Relaxed surfaces of YCuO2 (P63/mmc)

Miller indices refer to the conventional cell with roughly a = 3.5 Å, c = 11.4 Å. A slab's termination, or an adsorbate's site, needn't be the most stable one. Unless it was free, the lattice is the bulk crystal's, which may come from another functional.

A (11-20) slab (12 Cu, 24 O and 12 Y atoms), relaxed in r2SCAN+rVV10:
48
Lattice="6.1102 0 0 0 11.387 0 0 0 24.1193" pbc="T T F"
O 1.872 1.058 7.776
Cu 1.836 2.847 7.847
O 1.872 4.636 7.776
O 4.238 6.751 7.776
Cu 4.274 8.54 7.847
O 4.238 10.329 7.776
Y 0 0 7.86
Y 0 5.693 7.86
Y 3.055 0 9.31
Y 3.055 5.693 9.31
O 5.109 1.044 9.449
O 5.109 4.649 9.449
O 1.001 6.738 9.449
O 1.001 10.343 9.449
Cu 5.18 2.847 9.474
Cu 0.93 8.54 9.474
Cu 2.016 2.847 11.133
Cu 4.094 8.54 11.133
O 2.03 1.032 11.155
O 2.03 4.662 11.155
O 4.08 6.725 11.155
O 4.08 10.355 11.155
Y 0 0 11.26
Y 0 5.693 11.26
Y 3.055 0 12.86
Y 3.055 5.693 12.86
O 5.085 1.032 12.965
Cu 5.071 2.847 12.987
O 5.085 4.662 12.965
O 1.025 6.725 12.965
Cu 1.039 8.54 12.987
O 1.025 10.355 12.965
Cu 2.125 2.847 14.645
Cu 3.986 8.54 14.645
O 2.054 1.044 14.67
O 2.054 4.649 14.67
O 4.056 6.738 14.67
O 4.056 10.343 14.67
Y 0 0 14.81
Y 0 5.693 14.81
Y 3.055 0 16.259
O 4.927 1.058 16.344
Cu 4.891 2.847 16.272
O 4.927 4.636 16.344
Y 3.055 5.693 16.259
O 1.183 6.751 16.344
Cu 1.219 8.54 16.272
O 1.183 10.329 16.344

A (11-20) slab (18 Cu, 36 O and 18 Y atoms), relaxed in r2SCAN+rVV10 with the first 24 atoms held:
72
Lattice="6.1102 0 0 0 11.387 0 0 0 29.411" pbc="T T F"
Y 3.055 0 12.942
O 5.092 1.026 12.942
Cu 5.092 2.847 12.942
O 5.092 4.667 12.942
Y 3.055 5.693 12.942
O 1.018 6.72 12.942
Cu 1.018 8.54 12.942
O 1.018 10.361 12.942
Y 0 0 14.705
O 2.037 1.026 14.705
Cu 2.037 2.847 14.705
O 2.037 4.667 14.705
Y 0 5.693 14.705
O 4.073 6.72 14.705
Cu 4.073 8.54 14.705
O 4.073 10.361 14.705
Y 3.055 0 16.469
O 5.092 1.026 16.469
Cu 5.092 2.847 16.469
O 5.092 4.667 16.469
Y 3.055 5.693 16.469
O 1.018 6.72 16.469
Cu 1.018 8.54 16.469
O 1.018 10.361 16.469
Y 0 0 7.849
O 1.874 1.058 7.794
O 1.874 4.635 7.794
Y 0 5.693 7.849
O 4.236 6.752 7.794
O 4.236 10.329 7.794
Cu 1.837 2.847 7.86
Cu 4.274 8.54 7.86
Y 3.055 0 9.34
Y 3.055 5.693 9.34
O 5.11 1.045 9.441
O 5.11 4.648 9.441
O 1 6.739 9.441
O 1 10.342 9.441
Cu 5.185 2.847 9.475
Cu 0.925 8.54 9.475
Y 0 0 11.228
O 2.034 1.03 11.184
Cu 2.014 2.847 11.163
O 2.034 4.663 11.184
Y 0 5.693 11.228
O 4.076 6.724 11.184
Cu 4.096 8.54 11.163
O 4.076 10.357 11.184
Y 0 0 18.183
O 2.034 1.03 18.227
Cu 2.014 2.847 18.247
O 2.034 4.663 18.227
Y 0 5.693 18.183
O 4.076 6.724 18.227
Cu 4.096 8.54 18.247
O 4.076 10.357 18.227
Cu 5.185 2.847 19.936
Cu 0.925 8.54 19.936
O 5.11 1.045 19.97
O 5.11 4.648 19.97
O 1 6.739 19.97
O 1 10.342 19.97
Y 3.055 0 20.071
Y 3.055 5.693 20.071
Y 0 0 21.562
O 1.874 1.058 21.617
Cu 1.837 2.847 21.551
O 1.874 4.635 21.617
Y 0 5.693 21.562
O 4.236 6.752 21.617
Cu 4.274 8.54 21.551
O 4.236 10.329 21.617
